Relaxed crystal structures

LiSn2Cl5 (P1), relaxed in HSEsol:
{"group": "P1", "cell": {"a": 5.375, "b": 6.458, "c": 6.871, "alpha": 72.41, "beta": 85.34, "gamma": 66.82}, "sites": [["Li", "1a", 0, 0, 0], ["Sn", "1a", 0.3329, 0.2898, 0.224], ["Sn", "1a", 0.821, 0.6656, 0.6589], ["Cl", "1a", 0.1379, 0.7392, 0.364], ["Cl", "1a", -0.0296, 0.2556, 0.6402], ["Cl", "1a", 0.2292, 0.6364, 0.8753], ["Cl", "1a", 0.5291, 0.0054, 1.0086], ["Cl", "1a", 0.8444, 0.3571, 0.108]]}

RbSn2Cl5 (I4/mcm), relaxed in HSEsol:
{"group": "I4/mcm", "cell": {"a": 7.927, "c": 14.428}, "sites": [["Rb", "4a", 0, 0, 0.25], ["Sn", "8h", 0.1724, 0.6724, 0], ["Cl", "4c", 0, 0, 0], ["Cl", "16l", 0.1691, 0.6691, 0.3711]]}

CsSn2Cl5 (I4/mcm), relaxed in HSEsol:
{"group": "I4/mcm", "cell": {"a": 7.984, "c": 15.143}, "sites": [["Cs", "4a", 0, 0, 0.25], ["Sn", "8h", 0.176, 0.676, 0], ["Cl", "4c", 0, 0, 0], ["Cl", "16l", 0.1661, 0.6661, 0.3779]]}

KSn2Cl5 (P21/c), relaxed in HSEsol:
{"group": "P2_1/c", "cell": {"a": 8.854, "b": 8.111, "c": 12.378, "beta": 87.99}, "sites": [["K", "4e", 0.5243, 0.0796, 0.1681], ["Sn", "4e", 0.0475, -0.02, 0.1644], ["Sn", "4e", 0.2645, 0.4447, 1.0088], ["Cl", "4e", 0.9538, 0.1828, 0.4083], ["Cl", "4e", 0.2305, 0.0464, 0.0035], ["Cl", "4e", 0.5419, 0.1878, 0.4466], ["Cl", "4e", 0.2655, 0.3415, 0.2099], ["Cl", "4e", 0.7407, 0.3833, 0.2134]]}

KBa3Sn3Cl13 (P3), relaxed in HSEsol:
{"group": "P3", "cell": {"a": 12.322, "c": 4.875}, "sites": [["K", "1a", 0, 0, 0], ["Sn", "3d", 0.369, 0.2823, 0.1599], ["Ba", "3d", 0.1059, 0.4092, 0.5462], ["Cl", "3d", 0.1632, 0.2837, 0.0507], ["Cl", "3d", 0.4429, 0.0563, 0.0555], ["Cl", "3d", 0.3795, 0.4195, 0.565], ["Cl", "3d", 0.2275, 0.1025, 0.5072], ["Cl", "1b", "1/3", "2/3", 0.3676]]}

KBa3Sn3Cl13 (R3), relaxed in r2SCAN:
{"group": "R3", "cell": {"a": 13.482, "c": 12.627}, "sites": [["K", "3a", 0, 0, 0], ["Sn", "9b", 0.1354, 0.3907, 0.0401], ["Ba", "9b", 0.8583, 0.573, 0.0105], ["Cl", "3a", 0, 0, 0.7534], ["Cl", "9b", 0.1356, 0.421, 0.2586], ["Cl", "9b", 0.1409, 0.4368, 0.7653], ["Cl", "9b", 0.8553, 0.58, 0.263], ["Cl", "9b", 0.8628, 0.5624, 0.7621]]}

CsZn3Sn3Cl13 (P63), relaxed in r2SCAN:
{"group": "P6_3", "cell": {"a": 12.136, "c": 9.45}, "sites": [["Cs", "2b", "1/3", "2/3", 0], ["Sn", "6c", 0.2338, -0.0033, 0.3177], ["Zn", "6c", 0.3765, 0.3764, 0.2721], ["Cl", "6c", 0.2559, 0.4646, 0.2938], ["Cl", "6c", 0.5881, 0.5073, 0.2552], ["Cl", "6c", 0.3, 0.2294, 0.0859], ["Cl", "6c", 0.337, 0.232, 0.4491], ["Cl", "2a", 0, 0, 0.3789]]}

RbSr3Sn3Cl13 (R3), relaxed in HSEsol:
{"group": "R3", "cell": {"a": 13.109, "c": 11.919}, "sites": [["Rb", "3a", 0, 0, 0], ["Sn", "9b", 0.1353, 0.4021, 0.0223], ["Sr", "9b", 0.8583, 0.5687, -0.0001], ["Cl", "3a", 0, 0, 0.7355], ["Cl", "9b", 0.1411, 0.4242, 0.2513], ["Cl", "9b", 0.132, 0.4196, 0.7521], ["Cl", "9b", 0.868, 0.5849, 0.2513], ["Cl", "9b", 0.8515, 0.5642, 0.7511]]}

Cs3Sn3SiCl13 (P-3), relaxed in HSEsol:
{"group": "P-3", "cell": {"a": 12.589, "c": 12.995}, "sites": [["Cs", "6g", 0.6676, 0.0003, 0.0839], ["Sn", "6g", 0.3351, 0, 0.2469], ["Cl", "6g", 0.1728, 1, 0.1411], ["Cl", "6g", 0.3341, 0.839, 0.1383], ["Cl", "6g", 0.4949, 0.161, 0.1387], ["Si", "2d", "1/3", "2/3", 0.5333], ["Cl", "2d", "1/3", "2/3", 0.3788], ["Cl", "6g", 0.4845, 0.6668, 0.5848]]}

CsSn2Br5 (I4/mcm), relaxed in HSEsol:
{"group": "I4/mcm", "cell": {"a": 8.337, "c": 15.565}, "sites": [["Cs", "4a", 0, 0, 0.25], ["Sn", "8h", 0.1781, 0.6781, 0], ["Br", "4c", 0, 0, 0], ["Br", "16l", 0.1595, 0.6595, 0.3746]]}

Cs3Sn3SiCl13 (R3), relaxed in HSEsol:
{"group": "R3", "cell": {"a": 16.316, "c": 9.906}, "sites": [["Cs", "9b", 0.5324, 0.471, 0], ["Sn", "9b", 0.4951, 0.5034, 0.4624], ["Cl", "9b", 0.4116, 0.588, 0.3975], ["Cl", "9b", 0.4012, 0.3761, 0.2889], ["Cl", "9b", 0.6253, 0.5972, 0.2925], ["Si", "3a", 0, 0, 0.2668], ["Cl", "3a", 0, 0, 0.0655], ["Cl", "9b", 0.8785, -0.0119, 0.3384]]}

Cs3Sn3SiCl13 (Pm), relaxed in HSEsol:
{"group": "Pm", "cell": {"a": 5.621, "b": 17.297, "c": 7.502, "beta": 91.17}, "sites": [["Cs", "1a", 0.5, 0, 0.5], ["Cs", "2c", 0.4597, 0.2075, 0.0105], ["Sn", "1a", -0.0362, 0, 0.0023], ["Sn", "2c", -0.0339, 0.2414, 0.5431], ["Cl", "1a", 0.4351, 0, 0.0156], ["Cl", "2c", -0.0366, 0.1101, 0.231], ["Cl", "2c", 0.5157, 0.216, 0.5318], ["Cl", "2c", 0.0196, 0.1144, 0.7012], ["Cl", "2c", -0.0442, 0.3046, 0.8422], ["Si", "1b", 0.448, 0.5, 0.261], ["Cl", "2c", -0.3423, 0.4052, 0.2589], ["Cl", "1b", 0.2341, 0.5, 0.0439], ["Cl", "1b", 0.2541, 0.5, 0.4833]]}
